Relaxed structures: Pm-3m TiIr3(110) on F-43m AlP(110)

1 cell of TiIr3(110) on 1 of AlP(110), with [001] along [1-10]; the film is strained by +0.6% and +0.6% in the plane and −0.1% along its normal. The learned potential PET-MAD placed the film on the substrate, for up to three pairs of terminations. DFT then relaxed up to 6 Å on each side of the interface, with the rest of the substrate held and the rest of the film rigid, and the same atoms of each slab alone.

The interface (10 Al, 15 Ir, 10 P and 5 Ti atoms), relaxed in r2SCAN+rVV10:
40
Lattice="3.8633 0 0 0 5.4636 0 0 0 44.8" pbc="T T F"
P 3.858 1.223 6.753
Al 1.927 2.326 7.361
Al 3.863 0.003 8.775
P 1.93 4.099 8.87
P 0 1.342 10.768
Al 1.933 2.717 10.807
Al 0 0 12.715
P 1.932 4.098 12.715
P 0 1.366 14.647
Al 1.932 2.732 14.647
Al 0 0 16.578
P 1.932 4.098 16.578
P 0 1.366 18.51
Al 1.932 2.732 18.51
P 1.93 4.129 20.405
Al 3.862 0.013 20.468
Al 1.93 2.689 22.239
P 3.862 1.343 22.426
P 1.931 3.753 24.361
Al 3.859 0.952 24.836
Ir 1.927 2.347 26.044
Ir 1.927 5.168 26.019
Ir 3.858 1.039 27.425
Ti 3.859 3.76 27.457
Ir 1.927 5.122 28.75
Ir 1.927 2.412 28.758
Ti 3.858 1.038 30.116
Ir 3.858 3.772 30.117
Ir 1.926 2.41 31.457
Ir 1.927 5.139 31.46
Ir 3.858 1.043 32.814
Ti 3.858 3.774 32.815
Ir 1.927 2.41 34.171
Ir 1.927 5.138 34.169
Ti 3.856 1.044 35.5
Ir 3.859 3.774 35.527
Ir 1.927 2.407 36.925
Ir 1.929 5.139 36.927
Ti 3.861 3.776 38.041
Ir 3.861 1.04 38.084

The slab of F-43m AlP(110) alone (10 Al and 10 P atoms), relaxed in r2SCAN+rVV10:
20
Lattice="3.8633 0 0 0 5.4636 0 0 0 30.72" pbc="T T F"
P 3.858 1.223 6.5
Al 1.927 2.326 7.108
Al 3.863 0.003 8.522
P 1.93 4.099 8.617
P 0 1.342 10.516
Al 1.933 2.717 10.554
Al 0 0 12.462
P 1.932 4.098 12.462
P 0 1.366 14.394
Al 1.932 2.732 14.394
Al 0 0 16.326
P 1.932 4.098 16.326
P 0 1.366 18.257
Al 1.932 2.732 18.257
P 1.932 4.072 20.214
Al 0 5.451 20.172
P 0.001 1.37 22.114
Al 1.932 2.742 22.212
Al 0.001 5.069 23.631
P 1.933 3.955 24.239

The strained slab of Pm-3m TiIr3(110) alone (15 Ir and 5 Ti atoms), relaxed in r2SCAN+rVV10:
20
Lattice="3.8633 0 0 0 5.4636 0 0 0 25.6" pbc="T T F"
Ir 1.923 2.461 6.841
Ir 1.922 5.088 6.841
Ir 3.854 1.043 8.094
Ti 3.854 3.775 8.109
Ir 1.922 2.4 9.433
Ir 1.923 5.149 9.434
Ti 3.854 1.042 10.816
Ir 3.854 3.774 10.803
Ir 1.922 2.409 12.135
Ir 1.923 5.138 12.139
Ir 3.854 1.042 13.493
Ti 3.854 3.773 13.493
Ir 1.923 2.409 14.849
Ir 1.923 5.138 14.848
Ti 3.852 1.044 16.178
Ir 3.855 3.773 16.206
Ir 1.923 2.406 17.604
Ir 1.925 5.138 17.606
Ti 3.857 3.776 18.719
Ir 3.857 1.039 18.762

The interface (10 Al, 15 Ir, 10 P and 5 Ti atoms), relaxed in r2SCAN+rVV10:
40
Lattice="3.8633 0 0 0 5.4636 0 0 0 44.8" pbc="T T F"
P 3.858 1.223 6.724
Al 1.927 2.326 7.331
Al 3.863 0.003 8.746
P 1.93 4.099 8.84
P 0 1.342 10.739
Al 1.933 2.717 10.778
Al 0 0 12.686
P 1.932 4.098 12.686
P 0 1.366 14.617
Al 1.932 2.732 14.617
Al 0 0 16.549
P 1.932 4.098 16.549
P 0 1.366 18.481
Al 1.932 2.732 18.481
Al 3.862 0.007 20.433
P 1.93 4.111 20.391
Al 1.93 2.705 22.27
P 3.861 1.362 22.386
P 1.928 4.058 24.173
Al 3.859 0.162 24.452
Ir 1.927 5.404 26.073
Ti 1.927 2.575 26.205
Ir 3.858 1.267 27.363
Ir 3.859 4.014 27.382
Ir 1.927 2.622 28.747
Ti 1.927 5.361 28.801
Ir 3.858 1.235 30.086
Ir 3.858 3.988 30.088
Ti 1.927 2.601 31.45
Ir 1.927 5.334 31.449
Ir 3.858 1.234 32.807
Ir 3.858 3.969 32.804
Ir 1.928 2.603 34.147
Ti 1.927 5.337 34.169
Ir 3.857 1.243 35.505
Ir 3.86 3.963 35.507
Ti 1.931 2.61 36.869
Ir 1.929 5.338 36.882
Ir 3.862 1.284 38.102
Ir 3.859 3.93 38.104

The strained slab of Pm-3m TiIr3(110) alone (15 Ir and 5 Ti atoms), relaxed in r2SCAN+rVV10:
20
Lattice="3.8633 0 0 0 5.4636 0 0 0 25.6" pbc="T T F"
Ti 1.923 2.611 6.884
Ir 1.923 5.342 6.863
Ir 3.855 1.233 7.999
Ir 3.854 3.986 7.999
Ir 1.923 2.609 9.383
Ti 1.923 5.342 9.444
Ir 3.854 1.241 10.75
Ir 3.854 3.979 10.75
Ti 1.923 2.609 12.108
Ir 1.923 5.342 12.108
Ir 3.855 1.242 13.465
Ir 3.854 3.977 13.462
Ir 1.924 2.611 14.805
Ti 1.923 5.345 14.828
Ir 3.853 1.251 16.164
Ir 3.856 3.971 16.165
Ti 1.927 2.618 17.528
Ir 1.925 5.346 17.541
Ir 3.858 1.292 18.76
Ir 3.855 3.938 18.762
